Relaxed structures: P-6m2 WC(10-11) on Cc Cu2SiSe3(010)

8 cells of WC(10-11) on 2 of Cu2SiSe3(010), with [11-2-3] along [101]; the film is strained by −0.4% and −4.2% in the plane and +1.3% along its normal. The learned potential PET-MAD placed the film on the substrate, for up to three pairs of terminations. DFT then relaxed up to 6 Å on each side of the interface, with the rest of the substrate held and the rest of the film rigid, and the same atoms of each slab alone.

The interface (56 C, 32 Cu, 48 Se, 16 Si and 56 W atoms), relaxed in r2SCAN+rVV10:
208
Lattice="-4.5452 6.3166 0 -8.761 -6.3166 0 0 0 50.4" pbc="T T F"
Se -10.939 -0.908 7.582
Se -4.286 -0.908 7.582
Se -8.693 -3.877 7.74
Se -6.585 2.44 7.74
Si -10.57 -2.92 8.436
Si -8.462 3.396 8.436
Cu -12.743 0.263 8.587
Cu -6.09 0.263 8.587
Cu -10.049 -0.162 9.681
Cu -3.396 -0.162 9.681
Se -9.907 2.298 9.734
Se -3.254 2.298 9.734
Cu -7.656 -3.243 9.827
Cu -5.548 3.074 9.827
Se -7.686 -0.817 9.953
Se -5.579 5.5 9.953
Cu -4.398 -3.156 11.742
Cu -2.29 3.161 11.742
Se -8.753 -4.074 11.85
Se -11.027 -0.764 11.796
Se -4.374 -0.764 11.796
Si -6.551 -0.161 11.77
Se -6.645 2.242 11.85
Si -4.443 6.156 11.77
Se -7.706 -0.912 13.694
Se -5.598 5.404 13.694
Si -7.582 -3.311 13.765
Cu -9.979 -0.002 13.789
Cu -3.326 -0.002 13.789
Se -9.957 2.386 13.763
Se -3.304 2.386 13.763
Si -5.474 3.006 13.765
Se -8.721 -3.958 15.603
Cu -13.252 -0.017 15.638
Cu -6.598 -0.017 15.638
Se -6.614 2.358 15.603
Cu -10.979 -3.175 15.753
Se -10.994 -0.8 15.788
Se -4.341 -0.8 15.788
Cu -8.871 3.141 15.753
Cu -7.707 -3.161 17.601
Se -7.684 -0.773 17.627
Si -9.854 -0.152 17.626
Si -3.201 -0.152 17.626
Cu -5.599 3.156 17.601
Se -5.577 5.544 17.627
Se -9.979 2.246 17.697
Se -3.326 2.246 17.697
Se -11.033 -0.912 19.537
Se -4.38 -0.912 19.537
Se -8.738 -3.931 19.606
Si -10.909 -3.311 19.608
Cu -6.653 -0.002 19.632
Se -6.63 2.386 19.606
Si -8.801 3.006 19.608
Cu -4.545 6.314 19.632
Se -9.94 2.358 21.445
Se -3.287 2.358 21.445
Cu -9.925 -0.017 21.48
Cu -3.272 -0.017 21.48
Cu -7.652 -3.175 21.596
Se -7.667 -0.8 21.631
Cu -5.544 3.141 21.596
Se -5.56 5.517 21.631
Cu -8.925 3.156 23.444
Cu -2.272 3.156 23.444
Se -8.76 -4.071 23.539
Se -11.011 -0.773 23.47
Se -4.358 -0.773 23.47
Si -13.181 -0.152 23.469
Si -6.528 -0.152 23.469
Se -6.652 2.246 23.539
Se -5.665 5.409 25.317
Se -7.613 -0.935 25.445
Cu -9.878 -0.054 25.446
Se -9.981 2.311 25.38
Si -5.477 2.995 25.432
Si -7.591 -3.325 25.452
Cu -3.354 0.137 25.451
Se -3.292 2.515 25.586
Cu -13.078 0.139 26.968
Se -9.012 -3.87 27.083
Se -6.629 2.164 27.194
Cu -8.905 2.947 27.381
Se -3.981 -1.045 27.468
Cu -6.174 -0.212 27.459
Se -10.94 -0.594 27.564
Cu -3.19 3.606 27.908
Se -5.06 4.845 29.008
Se -6.077 -3.171 29.075
Se -8.025 -0.103 29.096
Se -2.781 1.591 29.053
Cu -8.876 -2.847 29.267
Cu -5.389 1.941 29.25
Si -3.388 -1.459 29.772
Si -11.124 0.035 29.842
W -7.187 -4.133 31.126
W -5.543 -1.726 31.132
W -3.966 0.639 31.142
W -7.681 1.384 31.071
W -2.188 2.981 31.087
W -6.136 3.715 31.12
W -4.565 6.16 31.112
W -9.32 -1.051 31.162
C -11.456 -1.285 31.354
C -2.199 -0.557 31.399
C -9.924 1 31.398
C -8.267 3.448 31.377
C -9.237 -4.487 31.482
C -5.984 0.264 31.535
C -4.354 2.654 31.5
C -7.598 -2.128 31.57
W -8.845 -3.047 33.048
W -3.343 -1.453 32.997
W -7.213 -0.659 33.041
W -11.118 0.121 32.993
W -1.728 0.914 32.993
W -5.6 1.719 33.043
W -9.497 2.487 32.951
W -3.966 4.087 32.976
C -7.064 -4.165 33.324
C -5.452 -1.803 33.325
C -9.346 -0.994 33.34
C -3.833 0.586 33.333
C -7.741 1.383 33.304
C -2.214 2.957 33.317
C -6.102 3.755 33.321
C -4.503 6.109 33.301
W -8.304 -5.087 34.913
W -6.673 -2.721 34.918
W -10.58 -1.921 34.916
W -5.059 -0.343 34.921
W -8.955 0.451 34.912
W -3.436 2.03 34.916
W -7.338 2.821 34.912
W -5.71 5.186 34.905
C -8.799 -3.051 35.236
C -3.285 -1.466 35.225
C -7.18 -0.68 35.238
C -11.075 0.113 35.221
C -1.662 0.904 35.221
C -5.559 1.697 35.232
C -9.452 2.479 35.213
C -3.94 4.063 35.216
W -10.031 -3.971 36.812
W -4.515 -2.392 36.812
W -8.409 -1.602 36.812
W -12.304 -0.812 36.812
W -2.892 -0.023 36.812
W -6.787 0.767 36.812
W -10.682 1.556 36.812
W -5.165 3.136 36.812
C -8.257 -5.094 37.135
C -6.635 -2.725 37.135
C -10.529 -1.935 37.135
C -5.013 -0.356 37.135
C -8.907 0.433 37.135
C -3.39 2.013 37.135
C -7.285 2.802 37.135
C -5.663 5.171 37.135
W -7.868 -3.645 38.724
W -6.246 -1.276 38.724
W -10.14 -0.487 38.724
W -0.729 0.303 38.724
W -4.623 1.093 38.724
W -8.518 1.882 38.724
W -3.001 3.461 38.724
W -6.896 4.251 38.724
C -9.987 -3.979 39.041
C -4.471 -2.4 39.041
C -8.365 -1.61 39.041
C -12.26 -0.82 39.041
C -2.848 -0.031 39.041
C -6.743 0.759 39.041
C -10.638 1.548 39.041
C -5.121 3.127 39.041
W -5.702 -3.322 40.648
W -9.597 -2.532 40.648
W -4.08 -0.953 40.648
W -7.975 -0.164 40.648
W -11.87 0.626 40.648
W -2.458 1.416 40.648
W -6.353 2.205 40.648
W -4.731 4.574 40.648
C -7.83 -3.654 40.951
C -6.208 -1.285 40.951
C -10.103 -0.496 40.951
C -0.692 0.294 40.951
C -4.586 1.083 40.951
C -8.481 1.873 40.951
C -2.964 3.452 40.951
C -6.859 4.242 40.951
W -9.078 -4.567 42.535
W -7.456 -2.198 42.535
W -11.351 -1.409 42.535
W -1.939 -0.619 42.535
W -5.834 0.171 42.535
W -9.729 0.96 42.535
W -4.212 2.539 42.535
W -8.107 3.329 42.535
C -5.639 -3.343 42.828
C -9.534 -2.554 42.828
C -4.017 -0.974 42.828
C -7.911 -0.185 42.828
C -11.806 0.605 42.828
C -2.395 1.394 42.828
C -6.289 2.184 42.828
C -4.667 4.553 42.828

The strained slab of P-6m2 WC(10-11) alone (56 C and 56 W atoms), relaxed in r2SCAN+rVV10:
112
Lattice="-4.5452 6.3166 0 -8.761 -6.3166 0 0 0 25.6" pbc="T T F"
W -7.144 -4.151 6.979
W -5.522 -1.783 6.979
W -9.416 -0.993 6.979
W -3.899 0.586 6.979
W -7.794 1.376 6.979
W -2.277 2.955 6.979
W -6.172 3.744 6.979
W -4.55 6.113 6.979
C -9.264 -4.489 7.222
C -7.642 -2.121 7.221
C -11.536 -1.331 7.222
C -2.125 -0.542 7.222
C -6.02 0.248 7.221
C -9.914 1.038 7.222
C -4.398 2.617 7.222
C -8.292 3.406 7.222
W -8.87 -3.047 8.818
W -3.353 -1.468 8.818
W -7.248 -0.678 8.818
W -11.142 0.112 8.818
W -1.731 0.901 8.818
W -5.626 1.691 8.818
W -9.521 2.481 8.818
W -4.004 4.06 8.818
C -7.097 -4.168 9.102
C -5.475 -1.799 9.102
C -9.369 -1.01 9.102
C -3.852 0.569 9.102
C -7.747 1.359 9.102
C -2.23 2.938 9.102
C -6.125 3.728 9.102
C -4.503 6.096 9.102
W -8.329 -5.095 10.714
W -6.707 -2.727 10.714
W -10.602 -1.937 10.714
W -5.085 -0.358 10.714
W -8.98 0.432 10.714
W -3.463 2.011 10.714
W -7.358 2.8 10.714
W -5.736 5.169 10.714
C -8.826 -3.061 11.028
C -3.309 -1.482 11.028
C -7.204 -0.693 11.028
C -11.099 0.097 11.028
C -1.687 0.887 11.028
C -5.582 1.676 11.028
C -9.477 2.466 11.028
C -3.96 4.045 11.028
W -10.058 -3.985 12.614
W -4.542 -2.406 12.614
W -8.436 -1.616 12.614
W -12.331 -0.827 12.614
W -2.919 -0.037 12.614
W -6.814 0.753 12.614
W -10.709 1.542 12.614
W -5.192 3.121 12.614
C -8.284 -5.108 12.937
C -6.661 -2.739 12.937
C -10.556 -1.95 12.937
C -5.039 -0.37 12.937
C -8.934 0.419 12.937
C -3.417 1.998 12.937
C -7.312 2.788 12.937
C -5.69 5.157 12.937
W -7.894 -3.659 14.526
W -6.272 -1.29 14.526
W -10.167 -0.501 14.526
W -0.756 0.289 14.526
W -4.65 1.078 14.526
W -8.545 1.868 14.526
W -3.028 3.447 14.526
W -6.923 4.237 14.526
C -10.014 -3.993 14.843
C -4.497 -2.414 14.843
C -8.392 -1.624 14.843
C -12.287 -0.835 14.843
C -2.875 -0.045 14.843
C -6.77 0.745 14.843
C -10.665 1.534 14.843
C -5.148 3.113 14.843
W -5.729 -3.336 16.45
W -9.624 -2.547 16.45
W -4.107 -0.967 16.45
W -8.002 -0.178 16.45
W -11.896 0.612 16.45
W -2.485 1.401 16.45
W -6.38 2.191 16.45
W -4.758 4.56 16.45
C -7.857 -3.668 16.753
C -6.235 -1.3 16.753
C -10.13 -0.51 16.753
C -0.719 0.28 16.753
C -4.613 1.069 16.753
C -8.508 1.859 16.753
C -2.991 3.438 16.753
C -6.886 4.228 16.753
W -9.105 -4.581 18.337
W -7.483 -2.212 18.337
W -11.378 -1.423 18.337
W -1.966 -0.633 18.337
W -5.861 0.156 18.337
W -9.756 0.946 18.337
W -4.239 2.525 18.337
W -8.134 3.315 18.337
C -5.666 -3.357 18.63
C -9.56 -2.568 18.63
C -4.044 -0.989 18.63
C -7.938 -0.199 18.63
C -11.833 0.591 18.63
C -2.421 1.38 18.63
C -6.316 2.17 18.63
C -4.694 4.538 18.63
